Relaxed structures from a DFT study of gaseous Hf(NEtMe)4; name: tetrakis(ethylmethylamido)hafnium (TEMAH)

They can include metastable forms and fragments. An ion may have rearranged or come apart. Learned potentials proposed many of the starting structures.

The neutral form of Hf(NEtMe)4 (12 C, 32 H, 1 Hf and 4 N atoms, singlet), relaxed in ωB97X-D3(BJ):
49
pbc="F F F"
Hf 0.145 -0.058 -0.129
C 1.148 -1.072 -2.995
C 0.82 0.413 -3.133
N 0.347 0.993 -1.89
C -0.055 2.376 -2.057
H 1.887 -1.249 -2.195
H 0.249 -1.66 -2.756
H 1.576 -1.467 -3.928
H 0.059 0.54 -3.932
H 1.721 0.957 -3.488
H -0.417 2.797 -1.106
H 0.783 3.011 -2.409
H -0.876 2.481 -2.796
C -3.152 1.831 1.821
C -2.009 0.836 2.038
N -0.818 1.112 1.256
C -0.127 2.332 1.63
H -3.435 1.874 0.757
H -2.87 2.848 2.135
H -4.041 1.539 2.404
H -1.755 0.81 3.119
H -2.358 -0.179 1.784
H -0.685 3.251 1.366
H 0.849 2.393 1.115
H 0.082 2.372 2.718
C -2.698 -0.676 -1.415
C -2.137 -2.01 -0.929
N -0.842 -1.864 -0.292
C -0.267 -3.148 0.056
H -2.055 -0.23 -2.19
H -2.783 0.049 -0.589
H -3.704 -0.804 -1.841
H -2.858 -2.479 -0.228
H -2.064 -2.704 -1.793
H 0.72 -3.022 0.526
H -0.126 -3.791 -0.837
H -0.908 -3.71 0.764
C 2.552 -0.097 3.043
C 2.018 -1.002 1.932
N 2.022 -0.41 0.602
C 3.336 -0.144 0.06
H 2.472 -0.593 4.024
H 1.979 0.842 3.081
H 3.612 0.157 2.885
H 0.976 -1.28 2.186
H 2.585 -1.957 1.928
H 3.957 -1.062 0.018
H 3.901 0.607 0.645
H 3.248 0.249 -0.964

The cation of Hf(NEtMe)4 (12 C, 32 H, 1 Hf and 4 N atoms, charge +1, doublet), relaxed in ωB97X-D3(BJ):
49
pbc="F F F"
Hf 0.264 0.033 -0.209
C 0.785 -0.527 -3.699
C 1.173 0.867 -3.227
N 0.986 1.031 -1.793
C 1.565 2.262 -1.267
H 1.359 -1.297 -3.158
H -0.285 -0.727 -3.544
H 0.991 -0.642 -4.773
H 0.588 1.632 -3.774
H 2.234 1.057 -3.473
H 1.46 2.31 -0.16
H 2.648 2.335 -1.473
H 1.076 3.166 -1.674
C -2.662 0.012 2.226
C -1.576 1.094 2.318
N -1.084 1.423 0.994
C -1.56 2.667 0.446
H -2.282 -0.892 1.725
H -3.54 0.377 1.672
H -2.985 -0.259 3.241
H -1.966 1.994 2.818
H -0.727 0.71 2.905
H -2.654 2.75 0.572
H -1.294 2.763 -0.616
H -1.107 3.505 1.01
C -2.43 -0.227 -1.64
C -1.939 -1.654 -1.417
N -0.724 -1.688 -0.61
C -0.306 -3.047 -0.297
H -1.655 0.416 -2.098
H -2.768 0.232 -0.697
H -3.286 -0.207 -2.33
H -2.736 -2.236 -0.917
H -1.763 -2.146 -2.392
H 0.64 -3.046 0.263
H -0.147 -3.636 -1.218
H -1.066 -3.574 0.31
C 1.745 -0.498 3.52
C 1.414 -1.149 2.178
N 1.805 -0.36 1.009
C 3.235 -0.129 0.881
H 1.314 -1.078 4.35
H 1.357 0.533 3.572
H 2.831 -0.449 3.682
H 0.319 -1.335 2.121
H 1.878 -2.153 2.132
H 3.794 -1.081 0.926
H 3.625 0.53 1.675
H 3.453 0.342 -0.088

The anion of Hf(NEtMe)4 (12 C, 32 H, 1 Hf and 4 N atoms, charge -1, doublet), relaxed in ωB97X-D3(BJ):
49
pbc="F F F"
Hf 0.008 -0.1 -0.083
C 1.174 -0.308 -3.261
C 0.181 0.847 -3.179
N -0.366 1.037 -1.859
C -1.356 2.087 -1.875
H 2.024 -0.139 -2.579
H 0.695 -1.252 -2.956
H 1.564 -0.42 -4.288
H -0.637 0.657 -3.917
H 0.679 1.78 -3.544
H -1.789 2.222 -0.871
H -0.931 3.069 -2.194
H -2.196 1.874 -2.579
C 1.089 2.833 0.838
C -0.256 2.643 1.536
N -0.811 1.335 1.294
C -2.02 1.143 2.045
H 0.989 2.676 -0.249
H 1.824 2.103 1.215
H 1.487 3.849 1.004
H -0.119 2.823 2.631
H -0.955 3.449 1.2
H -1.866 1.256 3.147
H -2.423 0.131 1.874
H -2.825 1.87 1.773
C -2.862 -1.286 -1.395
C -1.933 -2.464 -1.117
N -0.633 -2.061 -0.642
C 0.228 -3.21 -0.496
H -2.435 -0.628 -2.167
H -3.001 -0.674 -0.487
H -3.854 -1.637 -1.729
H -2.429 -3.152 -0.389
H -1.837 -3.063 -2.055
H 1.221 -2.902 -0.134
H 0.372 -3.757 -1.458
H -0.177 -3.959 0.225
C 1.4 -0.359 3.53
C 1.217 -1.248 2.292
N 1.696 -0.675 1.053
C 3.12 -0.594 0.948
H 0.988 -0.839 4.435
H 0.874 0.596 3.369
H 2.464 -0.142 3.719
H 0.128 -1.451 2.185
H 1.676 -2.247 2.479
H 3.618 -1.587 1.063
H 3.598 0.079 1.697
H 3.395 -0.205 -0.048
